Relaxed structures: C2/m NiPS3(001) on Fd-3m Si(111)

2 cells of NiPS3(001) on 9 of Si(111), with [1-10] along [10-1]; the film is strained by −0.6% and −0.7% in the plane and +0.7% along its normal. The learned potential PET-MAD placed the film on the substrate, for up to three pairs of terminations. DFT then relaxed up to 6 Å on each side of the interface, with the rest of the substrate held and the rest of the film rigid, and the same atoms of each slab alone.

The interface (9 H, 32 Ni, 32 P, 96 S and 144 Si atoms), relaxed in r2SCAN+rVV10:
313
Lattice="11.5209 0 0 -5.7604 9.9774 0 0 0 64" pbc="T T F"
H 0.012 0.006 7.317
H 3.852 0.006 7.317
H 7.692 0.006 7.317
H -1.909 3.332 7.317
H 1.932 3.332 7.317
H 5.772 3.332 7.317
H -3.829 6.657 7.317
H 0.012 6.657 7.317
H 3.852 6.657 7.317
Si 0.009 0.004 8.81
Si 3.849 0.004 8.81
Si 7.689 0.004 8.81
Si -1.911 3.33 8.81
Si 1.929 3.33 8.81
Si 5.769 3.33 8.81
Si -3.832 6.656 8.81
Si 0.009 6.656 8.81
Si 3.849 6.656 8.81
Si 1.928 1.111 9.567
Si 5.768 1.111 9.567
Si 9.608 1.111 9.567
Si 0.008 4.437 9.567
Si 3.848 4.437 9.567
Si 7.688 4.437 9.567
Si -1.912 7.763 9.567
Si 1.928 7.763 9.567
Si 5.768 7.763 9.567
Si 1.929 1.112 11.916
Si 5.77 1.112 11.916
Si 9.61 1.112 11.916
Si 0.009 4.438 11.916
Si 3.85 4.438 11.916
Si 7.69 4.438 11.916
Si -1.911 7.764 11.916
Si 1.929 7.764 11.916
Si 5.77 7.764 11.916
Si 0.01 2.22 12.695
Si 3.85 2.22 12.695
Si 7.69 2.22 12.695
Si -1.91 5.546 12.695
Si 1.93 5.546 12.695
Si 5.77 5.546 12.695
Si -3.831 8.872 12.695
Si 0.01 8.872 12.695
Si 3.85 8.872 12.695
Si 0 2.217 15.042
Si 3.84 2.217 15.042
Si 7.681 2.217 15.042
Si -1.92 5.543 15.042
Si 1.92 5.543 15.042
Si 5.76 5.543 15.042
Si -3.84 8.869 15.042
Si 0 8.869 15.042
Si 3.84 8.869 15.042
Si 0 0 15.826
Si 3.84 0 15.826
Si 7.681 0 15.826
Si -1.92 3.326 15.826
Si 1.92 3.326 15.826
Si 5.76 3.326 15.826
Si -3.84 6.652 15.826
Si 0 6.652 15.826
Si 3.84 6.652 15.826
Si 0 0 18.177
Si 3.84 0 18.177
Si 7.681 0 18.177
Si -1.92 3.326 18.177
Si 1.92 3.326 18.177
Si 5.76 3.326 18.177
Si -3.84 6.652 18.177
Si 0 6.652 18.177
Si 3.84 6.652 18.177
Si 1.92 1.109 18.961
Si 5.76 1.109 18.961
Si 9.601 1.109 18.961
Si 0 4.434 18.961
Si 3.84 4.434 18.961
Si 7.681 4.434 18.961
Si -1.92 7.76 18.961
Si 1.92 7.76 18.961
Si 5.76 7.76 18.961
Si 1.92 1.109 21.313
Si 5.76 1.109 21.313
Si 9.601 1.109 21.313
Si 0 4.434 21.313
Si 3.84 4.434 21.313
Si 7.681 4.434 21.313
Si -1.92 7.76 21.313
Si 1.92 7.76 21.313
Si 5.76 7.76 21.313
Si 0 2.217 22.097
Si 3.84 2.217 22.097
Si 7.681 2.217 22.097
Si -1.92 5.543 22.097
Si 1.92 5.543 22.097
Si 5.76 5.543 22.097
Si -3.84 8.869 22.097
Si 0 8.869 22.097
Si 3.84 8.869 22.097
Si 0 2.217 24.449
Si 3.84 2.217 24.449
Si 7.681 2.217 24.449
Si -1.92 5.543 24.449
Si 1.92 5.543 24.449
Si 5.76 5.543 24.449
Si -3.84 8.869 24.449
Si 0 8.869 24.449
Si 3.84 8.869 24.449
Si 0 0 25.233
Si 3.84 0 25.233
Si 7.681 0 25.233
Si -1.92 3.326 25.233
Si 1.92 3.326 25.233
Si 5.76 3.326 25.233
Si -3.84 6.652 25.233
Si 0 6.652 25.233
Si 3.84 6.652 25.233
Si 3.828 0 27.582
Si 7.689 0 27.585
Si 11.503 0.002 27.59
Si -1.904 3.329 27.595
Si 1.925 3.303 27.59
Si 5.758 3.328 27.585
Si 0.003 6.638 27.587
Si 3.843 6.64 27.584
Si 7.678 6.642 27.576
Si 5.761 1.104 28.332
Si -1.925 7.757 28.335
Si 1.902 1.086 28.398
Si 9.589 1.121 28.403
Si 0.027 4.426 28.396
Si 3.831 4.426 28.38
Si 7.685 4.426 28.364
Si 1.923 7.754 28.352
Si 5.763 7.758 28.351
Si 5.715 1.064 30.673
Si 3.85 4.386 30.74
Si 7.674 4.437 30.72
Si -1.89 7.715 30.68
Si 5.741 7.723 30.7
Si 1.942 7.771 30.706
Si 1.879 1.081 30.769
Si 9.59 1.102 30.778
Si 0.02 4.395 30.768
Si 3.819 2.164 31.45
Si 7.609 2.207 31.436
Si -1.904 5.513 31.431
Si 5.748 5.52 31.438
Si -3.829 8.795 31.43
Si 0.007 8.835 31.411
Si 1.947 5.556 31.471
Si 3.857 8.851 31.47
Si -0.023 2.199 31.613
S 7.585 2.244 33.721
S -3.858 8.868 33.704
S 1.875 5.622 33.765
P -0.057 2.248 34.017
S 10.442 0.422 34.118
S 4.65 0.507 34.073
S 2.033 2.282 34.093
S -1.133 4.046 34.097
S 4.679 4.03 34.111
S 7.57 5.47 34.117
S -0.898 7.213 34.097
S 4.865 7.265 34.107
S 1.822 9.045 34.11
P 5.626 2.257 34.401
P -2.908 7.175 34.417
P 2.863 7.33 34.425
Ni 5.702 5.598 35.648
Ni -0.068 8.916 35.619
Ni 8.704 0.511 35.732
Ni 2.83 0.717 35.705
Ni 2.842 3.811 35.685
Ni 8.681 3.971 35.743
Ni -0.188 5.54 35.68
Ni 5.59 8.973 35.752
P -0.057 2.256 36.353
P 5.792 2.251 36.601
P 2.776 7.172 36.621
P -2.981 7.326 36.611
S 0.927 0.587 37.028
S 9.53 2.245 37.038
S 0.91 3.945 37.009
S 6.749 0.533 37.068
S 6.754 3.962 37.09
S 3.786 5.477 37.077
S 0.805 7.194 37.072
S 6.578 7.299 37.095
S -1.972 9.022 37.066
S 3.836 2.265 37.159
S -1.998 5.632 37.169
S 3.752 8.853 37.203
S 2.777 0.575 40.384
S 8.538 0.575 40.384
S -0.101 2.155 40.376
S 5.659 2.155 40.376
S 2.851 3.857 40.384
S 8.612 3.857 40.384
S -0.103 5.563 40.384
S 5.658 5.563 40.384
S -2.981 7.143 40.376
S 2.779 7.143 40.376
S -0.029 8.846 40.384
S 5.732 8.846 40.384
P 0.883 3.86 40.83
P 6.644 3.86 40.83
P -1.997 8.848 40.83
P 3.763 8.848 40.83
Ni 0.877 0.529 41.917
Ni 6.638 0.529 41.917
Ni 3.762 2.189 41.917
Ni 9.522 2.189 41.917
Ni -2.003 5.518 41.917
Ni 3.758 5.518 41.917
Ni 0.882 7.178 41.917
Ni 6.642 7.178 41.917
P 0.876 3.847 43.005
P 6.636 3.847 43.005
P -2.004 8.836 43.005
P 3.756 8.836 43.005
S 4.74 0.564 43.459
S 10.501 0.564 43.459
S 1.862 2.144 43.45
S 7.622 2.144 43.45
S -1.092 3.849 43.45
S 4.668 3.849 43.45
S 1.86 5.552 43.459
S 7.621 5.552 43.459
S -1.018 7.132 43.45
S 4.742 7.132 43.45
S -3.973 8.838 43.45
S 1.788 8.838 43.45
S 0.921 0.514 46.76
S 6.681 0.514 46.76
S 3.727 2.22 46.76
S 9.488 2.22 46.76
S 0.849 3.8 46.752
S 6.609 3.8 46.752
S -1.959 5.503 46.76
S 3.801 5.503 46.76
S 0.847 7.208 46.76
S 6.607 7.208 46.76
S -2.032 8.788 46.752
S 3.729 8.788 46.752
P 4.713 0.516 47.206
P 10.474 0.516 47.206
P 1.833 5.505 47.206
P 7.593 5.505 47.206
Ni 1.827 2.174 48.293
Ni 7.588 2.174 48.293
Ni -1.049 3.834 48.293
Ni 4.712 3.834 48.293
Ni -1.053 7.163 48.293
Ni 4.707 7.163 48.293
Ni -3.929 8.823 48.293
Ni 1.831 8.823 48.293
P 4.706 0.503 49.381
P 10.466 0.503 49.381
P 1.826 5.492 49.381
P 7.586 5.492 49.381
S 2.738 0.506 49.826
S 8.498 0.506 49.826
S -0.07 2.208 49.834
S 5.69 2.208 49.834
S 2.812 3.789 49.826
S 8.572 3.789 49.826
S -0.143 5.494 49.826
S 5.618 5.494 49.826
S -2.95 7.197 49.834
S 2.81 7.197 49.834
S -0.069 8.777 49.826
S 5.692 8.777 49.826
S 4.678 0.456 53.128
S 10.439 0.456 53.128
S 1.871 2.159 53.136
S 7.631 2.159 53.136
S -1.083 3.865 53.136
S 4.677 3.865 53.136
S 1.798 5.445 53.128
S 7.559 5.445 53.128
S -1.009 7.148 53.136
S 4.751 7.148 53.136
S -3.964 8.853 53.136
S 1.797 8.853 53.136
P -0.097 2.161 53.582
P 5.663 2.161 53.582
P -2.978 7.15 53.582
P 2.783 7.15 53.582
Ni 2.781 0.491 54.669
Ni 8.542 0.491 54.669
Ni 2.777 3.819 54.669
Ni 8.537 3.819 54.669
Ni -0.099 5.479 54.669
Ni 5.661 5.479 54.669
Ni -0.103 8.808 54.669
Ni 5.657 8.808 54.669
P -0.105 2.148 55.757
P 5.656 2.148 55.757
P -2.985 7.137 55.757
P 2.775 7.137 55.757
S 0.881 0.445 56.202
S 6.642 0.445 56.202
S 3.687 2.151 56.202
S 9.448 2.151 56.202
S 0.88 3.854 56.21
S 6.64 3.854 56.21
S -1.999 5.434 56.202
S 3.762 5.434 56.202
S 0.807 7.139 56.202
S 6.568 7.139 56.202
S -2.001 8.842 56.21
S 3.76 8.842 56.21

The strained slab of C2/m NiPS3(001) alone (32 Ni, 32 P and 96 S atoms), relaxed in r2SCAN+rVV10:
160
Lattice="11.5209 0 0 -5.7604 9.9774 0 0 0 35.84" pbc="T T F"
S 4.681 0.396 6.812
S 10.441 0.396 6.813
S 1.886 2.108 6.82
S 7.647 2.108 6.82
S -1.08 3.821 6.82
S 4.68 3.821 6.82
S 1.8 5.385 6.812
S 7.561 5.385 6.813
S -0.994 7.097 6.82
S 4.766 7.097 6.82
S -3.96 8.81 6.82
S 1.8 8.81 6.82
P -0.092 2.107 7.279
P 5.668 2.107 7.279
P -2.972 7.096 7.279
P 2.788 7.096 7.279
Ni 2.789 0.441 8.354
Ni 8.55 0.441 8.354
Ni 2.785 3.769 8.354
Ni 8.545 3.769 8.354
Ni -0.091 5.429 8.354
Ni 5.669 5.429 8.354
Ni -0.095 8.758 8.354
Ni 5.665 8.758 8.354
P -0.097 2.099 9.441
P 5.663 2.099 9.441
P -2.977 7.088 9.441
P 2.783 7.088 9.441
S 0.895 0.385 9.891
S 6.655 0.385 9.891
S 3.683 2.101 9.891
S 9.444 2.1 9.891
S 0.894 3.814 9.897
S 6.654 3.814 9.897
S -1.985 5.374 9.891
S 3.775 5.374 9.891
S 0.803 7.089 9.891
S 6.564 7.089 9.891
S -1.986 8.803 9.897
S 3.774 8.803 9.897
S 2.754 0.47 13.199
S 8.514 0.47 13.199
S -0.125 2.05 13.191
S 5.636 2.05 13.191
S 2.828 3.753 13.199
S 8.588 3.753 13.199
S -0.126 5.459 13.199
S 5.634 5.459 13.199
S -3.005 7.039 13.191
S 2.756 7.039 13.191
S -0.052 8.742 13.199
S 5.708 8.742 13.199
P 0.86 3.756 13.645
P 6.62 3.756 13.645
P -2.02 8.744 13.645
P 3.74 8.744 13.645
Ni 0.854 0.425 14.732
Ni 6.614 0.425 14.732
Ni 3.739 2.085 14.732
Ni 9.499 2.085 14.732
Ni -2.026 5.413 14.732
Ni 3.734 5.413 14.732
Ni 0.858 7.074 14.732
Ni 6.619 7.074 14.732
P 0.853 3.743 15.819
P 6.613 3.743 15.819
P -2.028 8.732 15.819
P 3.733 8.732 15.819
S 4.717 0.459 16.273
S 10.478 0.459 16.273
S 1.839 2.039 16.265
S 7.599 2.039 16.265
S -1.116 3.745 16.265
S 4.645 3.745 16.265
S 1.837 5.448 16.273
S 7.597 5.448 16.273
S -1.042 7.028 16.265
S 4.719 7.028 16.265
S -3.996 8.734 16.265
S 1.764 8.734 16.265
S 0.898 0.41 19.575
S 6.658 0.41 19.575
S 3.704 2.115 19.575
S 9.464 2.115 19.575
S 0.825 3.696 19.567
S 6.585 3.696 19.567
S -1.983 5.398 19.575
S 3.778 5.398 19.575
S 0.824 7.104 19.575
S 6.584 7.104 19.575
S -2.055 8.684 19.567
S 3.705 8.684 19.567
P 4.69 0.412 20.021
P 10.45 0.412 20.021
P 1.81 5.401 20.021
P 7.57 5.401 20.021
Ni 1.804 2.07 21.108
Ni 7.564 2.07 21.108
Ni -1.072 3.73 21.108
Ni 4.688 3.73 21.108
Ni -1.076 7.058 21.108
Ni 4.684 7.058 21.108
Ni -3.952 8.719 21.108
Ni 1.808 8.719 21.108
P 4.682 0.399 22.195
P 10.443 0.399 22.195
P 1.802 5.388 22.195
P 7.563 5.388 22.195
S 2.714 0.401 22.641
S 8.475 0.401 22.641
S -0.093 2.104 22.649
S 5.667 2.104 22.649
S 2.788 3.684 22.641
S 8.549 3.684 22.641
S -0.166 5.39 22.641
S 5.594 5.39 22.641
S -2.974 7.093 22.649
S 2.787 7.093 22.649
S -0.092 8.673 22.641
S 5.669 8.673 22.641
S 4.655 0.352 25.943
S 10.416 0.352 25.943
S 1.775 5.341 25.943
S 7.535 5.341 25.943
S 1.847 2.055 25.951
S 7.608 2.055 25.951
S -1.107 3.76 25.951
S 4.654 3.76 25.951
S -1.033 7.044 25.951
S 4.728 7.044 25.951
S -3.987 8.749 25.951
S 1.773 8.749 25.951
P -0.121 2.057 26.396
P 5.639 2.057 26.396
P -3.001 7.046 26.396
P 2.759 7.046 26.396
Ni 2.758 0.387 27.484
Ni 8.518 0.387 27.484
Ni 2.754 3.715 27.484
Ni 8.514 3.715 27.484
Ni -0.122 5.375 27.484
Ni 5.638 5.375 27.484
Ni -0.127 8.704 27.484
Ni 5.634 8.704 27.484
P -0.128 2.044 28.571
P 5.632 2.044 28.571
P -3.008 7.033 28.571
P 2.752 7.033 28.571
S 0.858 0.341 29.017
S 6.618 0.341 29.017
S 3.664 2.046 29.017
S 9.424 2.046 29.017
S 0.856 3.749 29.025
S 6.617 3.749 29.025
S -2.022 5.33 29.017
S 3.738 5.33 29.017
S 0.784 7.035 29.017
S 6.544 7.035 29.017
S -2.024 8.738 29.025
S 3.737 8.738 29.025
